Relaxed surfaces of Pd3Se2 (R32)

Miller indices refer to the conventional cell with roughly a = 6.5 Å, c = 7.9 Å. A slab's termination, or an adsorbate's site, needn't be the most stable one. Unless it was free, the lattice is the bulk crystal's, which may come from another functional.

A (10-11) slab with O added as an adsorbate (OPd12Se8), relaxed in HSE06+D4 with the first 10 atoms held:
21
Lattice="4.5344 4.5559 0 -4.5774 4.5559 0 0 0 21.139" pbc="T T F"
Se -1.134 3.452 5.866
Se 3.422 3.452 5.866
Pd -0.135 1.19 6.043
Pd -0.156 5.746 6.043
Pd -3.418 3.418 7.026
Pd 1.138 3.418 7.026
Pd -1.156 4.45 8.235
Pd 3.399 4.45 8.235
Se -3.392 5.678 8.176
Se 1.163 5.678 8.176
Pd 0.013 1.081 10.389
Se -1.185 3.281 10.392
Pd 0.005 5.6 10.391
Se -1.188 7.833 10.432
Pd 1.078 7.908 11.419
Pd 1.035 3.346 11.648
Pd -1.318 4.535 12.519
Se 1.253 5.651 12.543
Pd 3.385 4.459 12.618
Se 1.04 1.048 12.721
O -0.037 5.723 13.675

A (10-11) slab with OH added as an adsorbate (HOPd12Se8), relaxed in HSE06+D4 with the first 10 atoms held:
22
Lattice="4.5344 4.5559 0 -4.5774 4.5559 0 0 0 21.139" pbc="T T F"
Se -1.134 3.452 5.866
Se 3.422 3.452 5.866
Pd -0.135 1.19 6.043
Pd -0.156 5.746 6.043
Pd -3.418 3.418 7.026
Pd 1.138 3.418 7.026
Pd -1.156 4.45 8.235
Pd 3.399 4.45 8.235
Se -3.392 5.678 8.176
Se 1.163 5.678 8.176
Pd 0.147 1.103 10.332
Se -1.123 3.308 10.383
Pd -0.079 5.58 10.421
Se 3.381 3.465 10.555
Pd 1.024 7.826 11.515
Pd 1.181 3.34 11.589
Pd 3.274 5.095 12.573
Se -3.332 5.533 12.554
Pd -1.201 4.208 12.664
Se 0.876 5.596 12.661
O -1.268 2.239 13.808
H -0.531 2.177 14.422
